Relaxed surfaces of ScTi5N4 (C2/m)

Miller indices refer to the conventional cell with roughly a = 13.0 Å, b = 3.1 Å, c = 6.2 Å, beta = 105.1°. A slab's termination, or an adsorbate's site, needn't be the most stable one. Unless it was free, the lattice is the bulk crystal's, which may come from another functional.

A (100) slab with O added as an adsorbate (16 N, 1 O, 4 Sc and 20 Ti atoms), relaxed in r2SCAN with the first 28 atoms held:
41
Lattice="6.0901 0 0 0 6.1516 0 0 0 25.3872" pbc="T T F"
Sc 1.523 1.106 6.239
Sc 4.568 1.106 6.239
N 0 2.747 6.255
N 3.045 2.747 6.255
N 0 5.645 6.352
N 3.045 5.645 6.352
Ti 1.523 4.185 6.541
Ti 4.568 4.185 6.541
Ti 0 2.53 8.336
Ti 3.045 2.53 8.336
N 1.523 1.124 8.365
N 4.568 1.124 8.365
Ti 0 5.886 8.458
Ti 3.045 5.886 8.458
Ti 1.523 4.159 10.34
Ti 4.568 4.159 10.34
N 0 2.745 10.354
N 3.045 2.745 10.354
Ti 1.523 1.304 10.461
Ti 4.568 1.304 10.461
N 1.523 4.389 12.426
N 4.568 4.389 12.426
Sc 0 2.776 12.496
Sc 3.045 2.776 12.496
Ti 0 5.852 12.496
Ti 3.045 5.852 12.496
N 1.523 1.162 12.566
N 4.568 1.162 12.566
Ti 4.568 1.338 14.6
Ti 1.523 1.354 14.61
N 0.005 2.798 14.638
N 3.041 2.798 14.638
Ti 4.568 4.237 14.564
Ti 1.523 4.257 14.552
Ti 0.041 5.798 16.442
Ti 3.005 5.798 16.442
Ti 0.028 2.97 16.617
Ti 3.019 2.971 16.617
O 1.523 1.266 16.737
N 1.524 4.363 16.717
N 4.568 4.374 16.731

A (100) slab (16 N, 4 Sc and 20 Ti atoms), relaxed in HSE06+D4 with the first 28 atoms held:
40
Lattice="6.0901 0 0 0 6.1516 0 0 0 25.3872" pbc="T T F"
Sc 1.523 1.106 6.239
Sc 4.568 1.106 6.239
N 0 2.747 6.255
N 3.045 2.747 6.255
N 0 5.645 6.352
N 3.045 5.645 6.352
Ti 1.523 4.185 6.541
Ti 4.568 4.185 6.541
Ti 0 2.53 8.336
Ti 3.045 2.53 8.336
N 1.523 1.124 8.365
N 4.568 1.124 8.365
Ti 0 5.886 8.458
Ti 3.045 5.886 8.458
Ti 1.523 4.159 10.34
Ti 4.568 4.159 10.34
N 0 2.745 10.354
N 3.045 2.745 10.354
Ti 1.523 1.304 10.461
Ti 4.568 1.304 10.461
N 1.523 4.389 12.426
N 4.568 4.389 12.426
Sc 0 2.776 12.496
Sc 3.045 2.776 12.496
Ti 0 5.852 12.496
Ti 3.045 5.852 12.496
N 1.523 1.162 12.566
N 4.568 1.162 12.566
Ti 1.523 4.227 14.517
Ti 4.568 4.227 14.517
Ti 1.523 1.378 14.6
Ti 4.568 1.378 14.6
N 0 2.795 14.598
N 3.045 2.795 14.598
Ti 0 5.738 16.344
Ti 3.045 5.738 16.344
Ti 0 3.014 16.563
Ti 3.045 3.014 16.563
N 1.523 4.388 16.669
N 4.568 4.388 16.669

A (100) slab with O added as an adsorbate (16 N, 1 O, 4 Sc and 20 Ti atoms), relaxed in HSE06+D4 with the first 28 atoms held:
41
Lattice="6.0901 0 0 0 6.1516 0 0 0 25.3872" pbc="T T F"
Sc 1.523 1.106 6.239
Sc 4.568 1.106 6.239
N 0 2.747 6.255
N 3.045 2.747 6.255
N 0 5.645 6.352
N 3.045 5.645 6.352
Ti 1.523 4.185 6.541
Ti 4.568 4.185 6.541
Ti 0 2.53 8.336
Ti 3.045 2.53 8.336
N 1.523 1.124 8.365
N 4.568 1.124 8.365
Ti 0 5.886 8.458
Ti 3.045 5.886 8.458
Ti 1.523 4.159 10.34
Ti 4.568 4.159 10.34
N 0 2.745 10.354
N 3.045 2.745 10.354
Ti 1.523 1.304 10.461
Ti 4.568 1.304 10.461
N 1.523 4.389 12.426
N 4.568 4.389 12.426
Sc 0 2.776 12.496
Sc 3.045 2.776 12.496
Ti 0 5.852 12.496
Ti 3.045 5.852 12.496
N 1.523 1.162 12.566
N 4.568 1.162 12.566
Ti 1.523 4.234 14.509
Ti 4.568 4.226 14.523
Ti 1.523 1.369 14.575
Ti 4.568 1.352 14.567
N 0.005 2.797 14.605
N 3.041 2.797 14.605
Ti 0.042 5.788 16.352
Ti 3.004 5.789 16.352
Ti 0.029 2.995 16.562
Ti 3.017 2.995 16.562
N 1.524 4.371 16.646
O 1.523 1.266 16.675
N 4.568 4.384 16.673

A (100) slab with H added as an adsorbate (1 H, 16 N, 4 Sc and 20 Ti atoms), relaxed in r2SCAN with the first 28 atoms held:
41
Lattice="6.0901 0 0 0 6.1516 0 0 0 25.3872" pbc="T T F"
Sc 1.523 1.106 6.239
Sc 4.568 1.106 6.239
N 0 2.747 6.255
N 3.045 2.747 6.255
N 0 5.645 6.352
N 3.045 5.645 6.352
Ti 1.523 4.185 6.541
Ti 4.568 4.185 6.541
Ti 0 2.53 8.336
Ti 3.045 2.53 8.336
N 1.523 1.124 8.365
N 4.568 1.124 8.365
Ti 0 5.886 8.458
Ti 3.045 5.886 8.458
Ti 1.523 4.159 10.34
Ti 4.568 4.159 10.34
N 0 2.745 10.354
N 3.045 2.745 10.354
Ti 1.523 1.304 10.461
Ti 4.568 1.304 10.461
N 1.523 4.389 12.426
N 4.568 4.389 12.426
Sc 0 2.776 12.496
Sc 3.045 2.776 12.496
Ti 0 5.852 12.496
Ti 3.045 5.852 12.496
N 1.523 1.162 12.566
N 4.568 1.162 12.566
Ti 1.523 1.348 14.63
Ti 4.568 1.357 14.623
N 3.046 2.797 14.626
N 6.089 2.797 14.626
Ti 4.568 4.249 14.562
Ti 1.523 4.252 14.557
Ti 3.052 5.74 16.442
Ti 6.083 5.74 16.442
H 1.522 1.35 16.642
Ti 0 2.984 16.613
Ti 3.045 2.983 16.613
N 4.568 4.369 16.744
N 1.523 4.376 16.755

A (100) slab with H added as an adsorbate (1 H, 16 N, 4 Sc and 20 Ti atoms), relaxed in r2SCAN with the first 28 atoms held:
41
Lattice="6.0901 0 0 0 6.1516 0 0 0 25.3872" pbc="T T F"
Sc 1.523 1.106 6.239
Sc 4.568 1.106 6.239
N 0 2.747 6.255
N 3.045 2.747 6.255
N 0 5.645 6.352
N 3.045 5.645 6.352
Ti 1.523 4.185 6.541
Ti 4.568 4.185 6.541
Ti 0 2.53 8.336
Ti 3.045 2.53 8.336
N 1.523 1.124 8.365
N 4.568 1.124 8.365
Ti 0 5.886 8.458
Ti 3.045 5.886 8.458
Ti 1.523 4.159 10.34
Ti 4.568 4.159 10.34
N 0 2.745 10.354
N 3.045 2.745 10.354
Ti 1.523 1.304 10.461
Ti 4.568 1.304 10.461
N 1.523 4.389 12.426
N 4.568 4.389 12.426
Sc 0 2.776 12.496
Sc 3.045 2.776 12.496
Ti 0 5.852 12.496
Ti 3.045 5.852 12.496
N 1.523 1.162 12.566
N 4.568 1.162 12.566
Ti 1.529 1.36 14.615
Ti 4.561 1.36 14.615
N 0 2.801 14.646
N 3.045 2.798 14.622
Ti 1.527 4.239 14.567
Ti 4.563 4.239 14.567
Ti 3.045 5.75 16.415
Ti 0 5.827 16.536
Ti 3.045 2.998 16.615
Ti 0 2.898 16.669
N 1.512 4.369 16.731
N 4.578 4.369 16.731
H 0 1.256 17.667

A (100) slab with N added as an adsorbate (17 N, 4 Sc and 20 Ti atoms), relaxed in r2SCAN with the first 28 atoms held:
41
Lattice="6.0901 0 0 0 6.1516 0 0 0 25.3872" pbc="T T F"
Sc 1.523 1.106 6.239
Sc 4.568 1.106 6.239
N 0 2.747 6.255
N 3.045 2.747 6.255
N 0 5.645 6.352
N 3.045 5.645 6.352
Ti 1.523 4.185 6.541
Ti 4.568 4.185 6.541
Ti 0 2.53 8.336
Ti 3.045 2.53 8.336
N 1.523 1.124 8.365
N 4.568 1.124 8.365
Ti 0 5.886 8.458
Ti 3.045 5.886 8.458
Ti 1.523 4.159 10.34
Ti 4.568 4.159 10.34
N 0 2.745 10.354
N 3.045 2.745 10.354
Ti 1.523 1.304 10.461
Ti 4.568 1.304 10.461
N 1.523 4.389 12.426
N 4.568 4.389 12.426
Sc 0 2.776 12.496
Sc 3.045 2.776 12.496
Ti 0 5.852 12.496
Ti 3.045 5.852 12.496
N 1.523 1.162 12.566
N 4.568 1.162 12.566
Ti 1.522 4.251 14.547
Ti 4.567 1.339 14.596
Ti 1.522 1.358 14.623
N 0 2.8 14.638
N 3.045 2.8 14.638
Ti 4.567 4.244 14.576
Ti 0.072 5.813 16.462
Ti 2.974 5.813 16.462
Ti 0.07 2.907 16.62
Ti 2.975 2.907 16.62
N 1.522 1.267 16.747
N 1.523 4.349 16.7
N 4.568 4.358 16.729

A (100) slab with H added as an adsorbate (1 H, 16 N, 4 Sc and 20 Ti atoms), relaxed in HSE06+D4 with the first 28 atoms held:
41
Lattice="6.0901 0 0 0 6.1516 0 0 0 25.3872" pbc="T T F"
Sc 1.523 1.106 6.239
Sc 4.568 1.106 6.239
N 0 2.747 6.255
N 3.045 2.747 6.255
N 0 5.645 6.352
N 3.045 5.645 6.352
Ti 1.523 4.185 6.541
Ti 4.568 4.185 6.541
Ti 0 2.53 8.336
Ti 3.045 2.53 8.336
N 1.523 1.124 8.365
N 4.568 1.124 8.365
Ti 0 5.886 8.458
Ti 3.045 5.886 8.458
Ti 1.523 4.159 10.34
Ti 4.568 4.159 10.34
N 0 2.745 10.354
N 3.045 2.745 10.354
Ti 1.523 1.304 10.461
Ti 4.568 1.304 10.461
N 1.523 4.389 12.426
N 4.568 4.389 12.426
Sc 0 2.776 12.496
Sc 3.045 2.776 12.496
Ti 0 5.852 12.496
Ti 3.045 5.852 12.496
N 1.523 1.162 12.566
N 4.568 1.162 12.566
Ti 1.523 4.242 14.508
Ti 4.568 4.237 14.514
Ti 1.523 1.369 14.609
Ti 4.568 1.37 14.594
N 3.048 2.797 14.596
N 6.088 2.797 14.596
Ti 3.05 5.714 16.358
Ti 6.085 5.713 16.358
H 1.522 1.376 16.59
Ti 0.004 3.013 16.552
Ti 3.042 3.012 16.552
N 1.523 4.39 16.693
N 4.568 4.378 16.675

A (100) slab with N added as an adsorbate (17 N, 4 Sc and 20 Ti atoms), relaxed in HSE06+D4 with the first 28 atoms held:
41
Lattice="6.0901 0 0 0 6.1516 0 0 0 25.3872" pbc="T T F"
Sc 1.523 1.106 6.239
Sc 4.568 1.106 6.239
N 0 2.747 6.255
N 3.045 2.747 6.255
N 0 5.645 6.352
N 3.045 5.645 6.352
Ti 1.523 4.185 6.541
Ti 4.568 4.185 6.541
Ti 0 2.53 8.336
Ti 3.045 2.53 8.336
N 1.523 1.124 8.365
N 4.568 1.124 8.365
Ti 0 5.886 8.458
Ti 3.045 5.886 8.458
Ti 1.523 4.159 10.34
Ti 4.568 4.159 10.34
N 0 2.745 10.354
N 3.045 2.745 10.354
Ti 1.523 1.304 10.461
Ti 4.568 1.304 10.461
N 1.523 4.389 12.426
N 4.568 4.389 12.426
Sc 0 2.776 12.496
Sc 3.045 2.776 12.496
Ti 0 5.852 12.496
Ti 3.045 5.852 12.496
N 1.523 1.162 12.566
N 4.568 1.162 12.566
Ti 1.522 4.233 14.503
Ti 4.567 4.228 14.527
Ti 4.567 1.349 14.56
Ti 1.522 1.37 14.584
N 3.046 2.799 14.607
N 6.089 2.799 14.607
Ti 0.079 5.803 16.376
Ti 2.966 5.803 16.376
Ti 0.077 2.927 16.568
Ti 2.968 2.926 16.568
N 1.523 4.355 16.633
N 1.522 1.27 16.677
N 4.568 4.359 16.663

A (100) slab with O added as an adsorbate (16 N, 1 O, 4 Sc and 20 Ti atoms), relaxed in r2SCAN with the first 20 atoms held:
41
Lattice="6.0901 0 0 0 6.1516 0 0 0 25.3872" pbc="T T F"
Sc 1.523 1.106 6.239
Sc 4.568 1.106 6.239
N 0 2.747 6.255
N 3.045 2.747 6.255
N 0 5.645 6.352
N 3.045 5.645 6.352
Ti 1.523 4.185 6.541
Ti 4.568 4.185 6.541
Ti 0 2.53 8.336
Ti 3.045 2.53 8.336
N 1.523 1.124 8.365
N 4.568 1.124 8.365
Ti 0 5.886 8.458
Ti 3.045 5.886 8.458
Ti 1.523 4.159 10.34
Ti 4.568 4.159 10.34
N 0 2.745 10.354
N 3.045 2.745 10.354
Ti 1.523 1.304 10.461
Ti 4.568 1.304 10.461
N 1.523 4.375 12.446
N 4.568 4.372 12.45
N 1.523 1.149 12.53
N 4.568 1.151 12.526
Sc 0 2.772 12.497
Sc 3.046 2.772 12.497
Ti 0.002 5.828 12.504
Ti 3.044 5.828 12.504
Ti 1.523 1.327 14.594
Ti 4.568 1.31 14.582
N 0.004 2.77 14.637
N 3.042 2.77 14.637
Ti 1.523 4.23 14.559
Ti 4.568 4.212 14.57
Ti 0.042 5.768 16.437
Ti 3.005 5.769 16.437
Ti 0.029 2.938 16.615
Ti 3.018 2.938 16.615
O 1.523 1.234 16.725
N 1.524 4.332 16.72
N 4.568 4.341 16.734

A (11-2) slab with O added as an adsorbate (16 N, 1 O, 4 Sc and 20 Ti atoms), relaxed in r2SCAN with the first 20 atoms held:
41
Lattice="6.6277 0 0 2.9656 8.1324 0 0 0 21.5528" pbc="T T F"
N 4.588 0.755 6.217
N 7.326 2.156 6.193
N 2.231 6.006 6.197
N 4.995 7.422 6.191
Sc 9.579 8.13 6.259
Ti 2.628 1.253 6.424
Ti 5.354 2.655 6.406
Ti 4.224 5.557 6.365
Ti 6.953 6.879 6.36
Ti 8.109 4.097 6.452
Ti 4.686 0.7 8.369
N 5.318 2.724 8.431
N 8.031 4.128 8.4
Ti 8.852 6.114 8.448
Ti 4.953 7.475 8.364
N 2.719 1.306 8.466
Sc 7.326 2.001 8.474
Ti 3.355 3.315 8.534
Ti 5.976 4.711 8.506
N 2.958 8.067 8.469
Ti 5.37 2.757 10.506
Ti 2.705 1.354 10.567
N 7.307 1.969 10.648
N 3.399 3.346 10.634
Sc 8.028 4.089 10.564
N 6.013 4.76 10.597
N 8.754 6.134 10.588
Ti 6.753 6.732 10.649
Ti 9.509 8.064 10.578
Ti 4.056 5.37 10.679
Ti 4.513 0.508 12.645
Ti 0.717 1.93 12.593
Ti 3.321 3.376 12.627
Ti 6.105 4.843 12.622
Ti 4.808 7.413 12.635
N 6.499 0.068 12.831
O 2.644 1.344 12.81
N 8.006 3.948 12.838
N 4.153 5.288 12.83
Sc 8.788 6.084 12.789
N 6.742 6.755 12.828

A (100) slab with N added as an adsorbate (17 N, 4 Sc and 20 Ti atoms), relaxed in r2SCAN with the first 20 atoms held:
41
Lattice="6.0901 0 0 0 6.1516 0 0 0 25.3872" pbc="T T F"
Sc 1.523 1.106 6.239
Sc 4.568 1.106 6.239
N 0 2.747 6.255
N 3.045 2.747 6.255
N 0 5.645 6.352
N 3.045 5.645 6.352
Ti 1.523 4.185 6.541
Ti 4.568 4.185 6.541
Ti 0 2.53 8.336
Ti 3.045 2.53 8.336
N 1.523 1.124 8.365
N 4.568 1.124 8.365
Ti 0 5.886 8.458
Ti 3.045 5.886 8.458
Ti 1.523 4.159 10.34
Ti 4.568 4.159 10.34
N 0 2.745 10.354
N 3.045 2.745 10.354
Ti 1.523 1.304 10.461
Ti 4.568 1.304 10.461
N 1.523 4.373 12.445
N 1.523 1.147 12.523
N 4.568 1.151 12.525
Sc -0.001 2.772 12.495
Sc 3.046 2.771 12.495
N 4.568 4.372 12.457
Ti 0.002 5.828 12.523
Ti 3.043 5.828 12.523
Ti 1.523 1.331 14.607
Ti 4.568 1.313 14.579
N 0 2.77 14.635
N 3.045 2.77 14.635
Ti 1.523 4.22 14.554
Ti 4.568 4.214 14.585
Ti 0.072 5.781 16.454
Ti 2.974 5.781 16.454
Ti 0.071 2.872 16.618
Ti 2.974 2.872 16.618
N 1.523 1.234 16.733
N 1.523 4.317 16.699
N 4.568 4.323 16.729

A (11-2) slab with N added as an adsorbate (17 N, 4 Sc and 20 Ti atoms), relaxed in r2SCAN with the first 20 atoms held:
41
Lattice="6.6277 0 0 2.9656 8.1324 0 0 0 21.5528" pbc="T T F"
N 4.588 0.755 6.217
N 7.326 2.156 6.193
N 2.231 6.006 6.197
N 4.995 7.422 6.191
Sc 9.579 8.13 6.259
Ti 2.628 1.253 6.424
Ti 5.354 2.655 6.406
Ti 4.224 5.557 6.365
Ti 6.953 6.879 6.36
Ti 8.109 4.097 6.452
Ti 4.686 0.7 8.369
N 5.318 2.724 8.431
N 8.031 4.128 8.4
Ti 8.852 6.114 8.448
Ti 4.953 7.475 8.364
N 2.719 1.306 8.466
Sc 7.326 2.001 8.474
Ti 3.355 3.315 8.534
Ti 5.976 4.711 8.506
N 2.958 8.067 8.469
Ti 5.375 2.76 10.503
Ti 2.697 1.364 10.574
N 7.3 1.967 10.65
N 3.397 3.345 10.636
Sc 8.023 4.085 10.57
N 6.005 4.764 10.605
N 8.754 6.135 10.602
Ti 6.762 6.729 10.641
Ti 9.516 8.07 10.583
Ti 4.048 5.357 10.69
Ti 0.74 1.934 12.619
Ti 3.287 3.313 12.637
Ti 6.092 4.857 12.632
Ti 4.495 0.512 12.671
Ti 4.832 7.478 12.652
N 6.506 0.069 12.82
N 2.631 1.328 12.795
N 7.995 3.955 12.836
N 4.159 5.282 12.823
Sc 8.801 6.081 12.799
N 6.748 6.755 12.823

A (100) slab with CO added as an adsorbate (1 C, 16 N, 1 O, 4 Sc and 20 Ti atoms), relaxed in r2SCAN with the first 20 atoms held:
42
Lattice="6.0901 0 0 0 6.1516 0 0 0 25.3872" pbc="T T F"
Sc 1.523 1.106 6.239
Sc 4.568 1.106 6.239
N 0 2.747 6.255
N 3.045 2.747 6.255
N 0 5.645 6.352
N 3.045 5.645 6.352
Ti 1.523 4.185 6.541
Ti 4.568 4.185 6.541
Ti 0 2.53 8.336
Ti 3.045 2.53 8.336
N 1.523 1.124 8.365
N 4.568 1.124 8.365
Ti 0 5.886 8.458
Ti 3.045 5.886 8.458
Ti 1.523 4.159 10.34
Ti 4.568 4.159 10.34
N 0 2.745 10.354
N 3.045 2.745 10.354
Ti 1.523 1.304 10.461
Ti 4.568 1.304 10.461
N 4.565 4.374 12.445
N 4.57 1.145 12.533
N 1.521 1.151 12.534
Sc 3.044 2.771 12.495
Sc 6.089 2.769 12.501
N 1.521 4.375 12.456
Ti 0 5.831 12.496
Ti 3.044 5.834 12.523
Ti 4.567 4.214 14.545
Ti 1.519 1.346 14.595
Ti 4.561 1.344 14.632
N 3.047 2.785 14.624
Ti 1.529 4.221 14.585
N 0 2.787 14.651
Ti 3.082 5.783 16.406
Ti 3.077 2.913 16.615
Ti 6.037 5.812 16.585
Ti 6.029 2.85 16.68
N 4.569 4.34 16.673
N 1.484 4.354 16.731
C 4.457 1.251 16.898
O 5.62 1.206 17.778

A (11-2) slab with CO added as an adsorbate (1 C, 16 N, 1 O, 4 Sc and 20 Ti atoms), relaxed in r2SCAN with the first 20 atoms held:
42
Lattice="6.6277 0 0 2.9656 8.1324 0 0 0 21.5528" pbc="T T F"
N 4.588 0.755 6.217
N 7.326 2.156 6.193
N 2.231 6.006 6.197
N 4.995 7.422 6.191
Sc 9.579 8.13 6.259
Ti 2.628 1.253 6.424
Ti 5.354 2.655 6.406
Ti 4.224 5.557 6.365
Ti 6.953 6.879 6.36
Ti 8.109 4.097 6.452
Ti 4.686 0.7 8.369
N 5.318 2.724 8.431
N 8.031 4.128 8.4
Ti 8.852 6.114 8.448
Ti 4.953 7.475 8.364
N 2.719 1.306 8.466
Sc 7.326 2.001 8.474
Ti 3.355 3.315 8.534
Ti 5.976 4.711 8.506
N 2.958 8.067 8.469
Ti 5.366 2.765 10.516
Ti 2.708 1.369 10.62
N 7.301 1.97 10.643
N 3.4 3.349 10.639
Sc 8.021 4.079 10.567
N 6.001 4.756 10.595
N 8.734 6.142 10.603
Ti 6.74 6.71 10.614
Ti 9.528 8.07 10.583
Ti 4.04 5.363 10.673
Ti 7.275 1.954 12.605
Ti 6.083 4.854 12.611
Ti 4.778 7.431 12.647
Ti 3.307 3.33 12.685
N 6.467 0.049 12.791
Ti 4.504 0.504 12.772
N 7.986 3.975 12.829
N 4.148 5.288 12.825
Sc 8.774 6.058 12.794
N 6.735 6.748 12.801
C 2.547 1.287 12.934
O 3.517 1.775 13.92
